Relaxed surfaces of GdMnNi2Cu2 (Imm2)

Miller indices refer to the conventional cell with roughly a = 5.0 Å, b = 5.0 Å, c = 7.0 Å. A slab's termination, or an adsorbate's site, needn't be the most stable one. Unless it was free, the lattice is the bulk crystal's, which may come from another functional.

A (101) slab (6 Cu, 3 Gd, 3 Mn and 6 Ni atoms, net moment 7.5 μB), relaxed in r2SCAN with the first 6 atoms held:
18
Lattice="4.9012 0 0 -2.4506 4.2958 0 0 0 26.0558" pbc="T T F"
Ni 2.451 0.043 11.768
Cu -1.232 2.165 11.763
Cu 1.232 2.165 11.763
Mn 0 0.04 13.292
Ni 2.451 1.486 13.774
Gd 0 2.946 14.292
Cu -1.233 3.554 7.731
Cu 1.233 3.554 7.731
Ni 0 1.398 7.857
Mn 2.451 1.4 8.794
Ni 0 2.867 9.71
Gd 0 0.017 10.209
Cu 1.231 0.805 15.868
Cu 3.671 0.805 15.868
Ni 2.451 2.951 15.894
Mn 0 2.974 17.284
Ni 0 0.101 17.812
Gd 2.451 1.571 18.485

A (011) slab (6 Cu, 3 Gd, 3 Mn and 6 Ni atoms, net moment 7.4 μB), relaxed in r2SCAN with the first 6 atoms held:
18
Lattice="4.9456 0 0 2.3997 4.3245 0 0 0 25.9165" pbc="T T F"
Gd 2.441 1.437 11.7
Cu 7.319 4.309 12.223
Mn 4.863 2.863 12.72
Cu 1.181 0.695 14.217
Ni 3.68 0.689 14.212
Ni 2.388 2.884 14.212
Gd 0.033 0.02 7.64
Cu 4.896 2.883 8.185
Mn 2.465 1.451 8.833
Ni 4.898 1.428 10.129
Ni 3.626 3.59 10.129
Cu 6.095 3.588 10.168
Gd 4.884 2.875 15.763
Cu 2.421 1.425 16.232
Mn 7.298 4.297 17.324
Ni 6.068 2.13 18.118
Ni 4.807 4.272 18.118
Cu 3.611 2.126 18.25

A (110) slab (12 Cu, 6 Gd, 6 Mn and 12 Ni atoms, net moment 15 μB), relaxed in r2SCAN:
36
Lattice="6.9737 0 0 0 7.0146 0 0 0 25.899" pbc="T T F"
Mn 1.684 1.681 8.013
Cu 4.227 0.951 8.594
Cu 0.945 4.238 8.61
Ni 6.199 2.401 8.801
Ni 2.399 6.223 8.815
Gd 3.725 3.703 9.201
Gd 6.81 6.812 9.343
Ni 2.647 0.985 10.342
Cu 0.964 2.667 10.371
Ni 6.143 4.327 10.391
Cu 4.3 6.206 10.375
Mn 5.221 1.81 11.112
Mn 1.755 5.264 11.137
Cu 0.859 0.902 12.038
Ni 2.659 2.734 12.083
Cu 4.342 4.442 12.065
Ni 6.118 6.203 12.073
Gd 3.51 0.111 12.942
Gd 0.024 3.561 12.957
Ni 6.146 0.939 13.816
Ni 2.632 4.484 13.826
Cu 0.855 6.246 13.834
Cu 4.346 2.771 13.861
Mn 1.734 1.863 14.787
Mn 5.241 5.424 14.762
Cu 4.451 1.005 15.528
Cu 0.813 4.481 15.524
Ni 2.656 6.361 15.508
Ni 6.134 2.688 15.557
Gd 3.323 3.875 16.556
Gd 0.238 6.984 16.698
Ni 2.712 1.271 17.098
Ni 5.885 4.464 17.084
Cu 0.74 2.722 17.305
Cu 4.431 6.45 17.289
Mn 5.171 1.991 17.886

A (013) slab (10 Cu, 5 Gd, 5 Mn and 10 Ni atoms, net moment 12.4 μB), relaxed in r2SCAN with the first 12 atoms held:
30
Lattice="5.0183 0 0 2.5091 8.1368 0 0 0 25.0885" pbc="T T F"
Cu 5.018 4.453 11.098
Mn 2.509 0.753 11.891
Ni 3.782 6.293 12.134
Ni 6.254 6.293 12.134
Cu 5.018 2.226 12.154
Gd 2.509 3.701 12.388
Cu 5.018 0.025 13.198
Mn 5.018 4.461 13.991
Ni 1.236 1.864 14.234
Ni 3.782 1.864 14.234
Cu 2.509 5.934 14.254
Gd 5.018 7.409 14.488
Mn 5.018 1.411 7.88
Cu 2.509 2.971 7.983
Gd 5.018 4.563 7.962
Ni 3.674 7.002 8.157
Ni 6.363 7.002 8.157
Cu 2.509 0.748 8.947
Mn 2.509 5.139 9.703
Ni 1.24 2.627 9.976
Ni 3.778 2.627 9.976
Cu 5.018 6.637 10.094
Gd 2.509 8.101 10.377
Cu 2.509 3.672 15.322
Ni 3.811 5.514 16.191
Ni 6.226 5.514 16.191
Cu 2.509 1.381 16.316
Mn 2.509 7.804 16.352
Gd 5.018 2.936 16.649
Cu 5.018 7.324 17.26

A (121) slab (10 Cu, 5 Gd, 5 Mn and 10 Ni atoms, net moment 12 μB), relaxed in r2SCAN with the first 11 atoms held:
30
Lattice="4.9456 0 0 2.3707 8.258 0 0 0 25.0934" pbc="T T F"
Ni 4.876 4.534 11.104
Mn 2.434 0.762 11.89
Ni 3.622 6.396 12.138
Cu 6.069 6.399 12.145
Cu 4.891 2.268 12.158
Gd 2.412 3.792 12.405
Ni 4.905 0.056 13.204
Mn 4.834 4.543 13.99
Cu 1.152 1.921 14.245
Ni 3.651 1.918 14.238
Cu 2.345 6.048 14.257
Mn 4.925 1.394 7.865
Cu 2.481 2.913 7.965
Cu 3.633 7.208 8.023
Gd 4.96 4.569 8.064
Ni 6.222 7.144 8.186
Ni 2.51 0.751 9.046
Mn 2.423 5.238 9.77
Ni 1.189 2.672 9.966
Cu 3.679 2.675 10.019
Cu 4.831 6.708 10.069
Gd 0.015 0.001 10.401
Gd 4.793 7.585 14.469
Ni 2.344 3.795 15.293
Ni 5.905 5.644 16.153
Cu 2.408 1.509 16.329
Cu 3.475 5.672 16.336
Mn 7.223 8.106 16.258
Gd 4.866 3.106 16.678
Ni 4.783 7.548 17.085

A (211) slab (10 Cu, 5 Gd, 5 Mn and 10 Ni atoms, net moment 12.7 μB), relaxed in r2SCAN with the first 11 atoms held:
30
Lattice="4.9456 0 0 2.4575 8.1525 0 0 0 25.2215" pbc="T T F"
Ni 1.251 2.594 10.894
Cu 3.698 2.598 10.887
Ni 4.934 6.664 10.862
Mn 2.463 5.201 11.15
Cu 2.491 0.764 11.944
Gd 4.987 4.453 12.736
Ni 2.505 2.977 12.989
Cu 3.727 7.062 13.014
Ni 6.226 7.059 13.021
Mn 4.98 1.513 13.277
Cu 2.52 5.229 14.071
Cu 7.369 8.124 7.862
Gd 2.467 3.601 8.397
Cu 6.088 6.277 8.791
Mn 2.416 0.536 8.889
Ni 4.97 2.1 8.865
Ni 3.555 6.242 8.958
Cu 4.929 4.419 9.802
Gd 7.398 8.145 10.642
Gd 2.565 0.744 14.798
Cu 1.317 3.386 15.125
Ni 2.513 7.405 15.119
Ni 3.767 3.393 15.167
Mn 5.036 5.931 15.491
Cu 5.039 1.574 16.249
Ni 3.893 7.849 17.013
Ni 5.051 3.855 17.098
Gd 2.606 5.287 17.199
Cu 6.245 7.89 17.172
Mn 2.544 2.224 17.372

A (001) slab (12 Cu, 6 Gd, 6 Mn and 12 Ni atoms, net moment 14.5 μB), relaxed in r2SCAN with the first 16 atoms held:
36
Lattice="4.9012 0 0 0 10.0365 0 0 0 25.8405" pbc="T T F"
Cu 1.232 2.509 11.177
Cu 3.669 2.509 11.177
Cu 1.232 7.527 11.177
Cu 3.669 7.527 11.177
Gd 0 0 12.02
Gd 0 5.018 12.02
Ni 2.451 1.273 12.902
Ni 2.451 3.745 12.902
Ni 2.451 6.292 12.902
Ni 2.451 8.763 12.902
Mn 0 2.509 13.795
Mn 0 7.527 13.795
Cu 1.218 0 14.664
Cu 3.683 0 14.664
Cu 1.218 5.018 14.664
Cu 3.683 5.018 14.664
Cu 1.264 0 7.873
Cu 3.637 0 7.873
Gd 2.451 2.639 8.469
Gd 2.451 7.397 8.476
Ni 0 1.279 9.451
Ni 0 3.85 9.504
Ni 0 6.182 9.508
Ni 0 8.758 9.453
Mn 2.451 0.001 10.235
Mn 2.451 5.014 10.379
Gd 2.451 2.51 15.439
Gd 2.451 7.527 15.575
Ni 0 6.304 16.294
Ni 0 8.753 16.298
Ni 0 1.188 16.4
Ni 0 3.833 16.401
Mn 2.451 0.159 17.25
Mn 2.451 4.858 17.257
Cu 1.259 2.509 17.984
Cu 3.642 2.509 17.984

A (010) slab (10 Cu, 5 Gd, 5 Mn and 10 Ni atoms, net moment 12.9 μB), relaxed in r2SCAN:
30
Lattice="5.0183 0 0 0 6.9737 0 0 0 27.6187" pbc="T T F"
Cu 0 2.688 7.844
Gd 0 6.861 8.728
Mn 2.509 2.027 8.902
Ni 1.263 4.331 9.15
Ni 3.756 4.331 9.15
Cu 2.509 6.187 10.027
Cu 0 2.54 10.16
Ni 1.259 0.816 11.305
Ni 3.76 0.816 11.305
Mn 0 5.289 11.265
Gd 2.509 3.47 11.471
Cu 0 2.572 12.603
Cu 2.509 6.106 12.56
Mn 2.509 1.657 13.809
Ni 1.216 4.345 13.809
Ni 3.803 4.345 13.809
Gd 0 6.912 13.809
Cu 0 2.572 15.016
Cu 2.509 6.106 15.059
Gd 2.509 3.47 16.148
Ni 1.259 0.816 16.313
Ni 3.76 0.816 16.313
Mn 0 5.289 16.353
Cu 0 2.54 17.459
Cu 2.509 6.187 17.592
Ni 1.263 4.331 18.468
Ni 3.756 4.331 18.468
Mn 2.509 2.027 18.717
Gd 0 6.861 18.891
Cu 0 2.688 19.775

A (103) slab (10 Cu, 5 Gd, 5 Mn and 10 Ni atoms, net moment 12.4 μB), relaxed in r2SCAN with the first 11 atoms held:
30
Lattice="4.9012 0 0 -2.4506 8.2958 0 0 0 25.1466" pbc="T T F"
Ni 0 6.777 10.838
Cu 1.232 2.639 10.863
Cu 3.669 2.639 10.863
Mn 2.451 5.281 11.129
Ni 2.451 0.792 11.909
Gd 0 4.561 12.683
Ni 2.451 3.035 12.947
Cu -1.232 7.192 12.972
Cu 1.232 7.192 12.972
Mn 0 1.538 13.238
Ni 2.451 5.346 14.018
Ni 0 0.052 7.978
Gd 2.451 3.688 8.37
Ni 0 2.179 8.824
Cu -1.241 6.383 8.804
Cu 1.241 6.383 8.804
Mn 2.451 0.554 8.858
Ni 0 4.518 9.795
Gd 0 0.02 10.608
Gd 2.451 0.796 14.722
Cu 1.24 3.471 15.067
Cu 3.661 3.471 15.067
Ni 2.451 7.511 15.105
Mn 0 6.032 15.395
Ni 0 1.632 16.107
Ni 0 3.894 17.032
Gd 2.451 5.398 17.08
Cu -1.184 8.104 17.087
Cu 1.184 8.104 17.087
Mn 2.451 2.296 17.308

A (100) slab (20 Cu, 10 Gd, 10 Mn and 20 Ni atoms, net moment 25.1 μB), relaxed in r2SCAN:
60
Lattice="6.9737 0 0 0 9.8024 0 0 0 27.9633" pbc="T T F"
Ni 2.866 0.017 8.038
Ni 5.944 7.295 8.035
Gd 3.569 2.519 8.785
Gd 3.404 7.237 8.758
Cu 0.85 1.239 9.02
Cu 0.821 8.603 8.989
Mn 5.26 9.685 8.978
Cu 0.826 3.675 9.122
Cu 0.808 6.105 9.11
Mn 5.398 5.014 9.16
Ni 6.017 2.434 10.102
Ni 2.669 4.894 10.165
Ni 6.1 7.38 10.299
Ni 2.594 9.79 10.276
Cu 4.316 1.228 11.417
Mn 1.836 2.429 11.362
Cu 4.343 3.679 11.418
Mn 1.775 7.383 11.404
Gd 0 0.031 11.515
Cu 4.334 6.129 11.46
Cu 4.308 8.567 11.46
Gd 0.059 4.876 11.586
Ni 6.084 2.446 12.724
Ni 2.638 4.898 12.7
Ni 2.622 9.801 12.725
Ni 6.077 7.359 12.782
Mn 5.171 0 13.982
Cu 0.845 1.234 13.979
Gd 3.485 2.449 13.963
Cu 0.871 3.647 13.982
Mn 5.163 4.901 13.982
Cu 0.871 6.156 13.981
Gd 3.485 7.353 14
Cu 0.845 8.568 13.984
Ni 2.622 0.001 15.238
Ni 6.077 2.443 15.181
Ni 6.084 7.357 15.239
Ni 2.638 4.904 15.263
Gd 0.059 4.927 16.377
Gd 0 9.772 16.448
Cu 4.308 1.236 16.503
Cu 4.334 3.674 16.503
Cu 4.343 6.124 16.545
Cu 4.316 8.574 16.546
Mn 1.775 2.419 16.559
Mn 1.836 7.373 16.601
Ni 2.594 0.012 17.688
Ni 6.1 2.423 17.665
Ni 2.669 4.908 17.798
Ni 6.017 7.369 17.862
Mn 5.398 4.789 18.803
Cu 0.826 6.127 18.841
Cu 0.808 3.697 18.853
Cu 0.85 8.563 18.943
Mn 5.26 0.117 18.985
Cu 0.821 1.199 18.974
Gd 3.404 2.566 19.205
Gd 3.569 7.284 19.178
Ni 5.944 2.508 19.928
Ni 2.866 9.785 19.926

A (112) slab (10 Cu, 5 Gd, 5 Mn and 10 Ni atoms, net moment 12.5 μB), relaxed in r2SCAN with the first 8 atoms held:
30
Lattice="4.9456 0 0 0.1174 7.0136 0 0 0 27.7161" pbc="T T F"
Cu 2.491 0.892 12.635
Ni 0.077 4.391 12.609
Gd 2.559 3.548 13.847
Mn 0.035 1.795 13.869
Ni 1.369 6.191 13.864
Cu 3.815 6.183 13.864
Ni 2.505 0.925 15.081
Cu 0.091 4.44 15.107
Cu 2.409 0.825 7.849
Gd 2.523 3.557 8.779
Mn 4.962 1.516 8.985
Cu 3.877 6.154 9.018
Ni 1.395 6.131 9.181
Ni 2.519 0.917 10.145
Cu 5.004 4.312 10.088
Ni 3.752 2.678 11.337
Mn 2.574 5.175 11.343
Cu 1.275 2.654 11.351
Gd 0.143 6.981 11.477
Gd 0.059 0.052 16.256
Cu 1.293 2.726 16.378
Ni 3.779 2.748 16.363
Mn 2.603 5.229 16.459
Cu 2.559 0.978 17.497
Ni 0.084 4.405 17.629
Ni 1.395 6.25 18.58
Cu 3.891 6.234 18.733
Mn 0.051 1.568 18.908
Gd 2.539 3.623 18.992
Ni 2.463 1.041 19.763
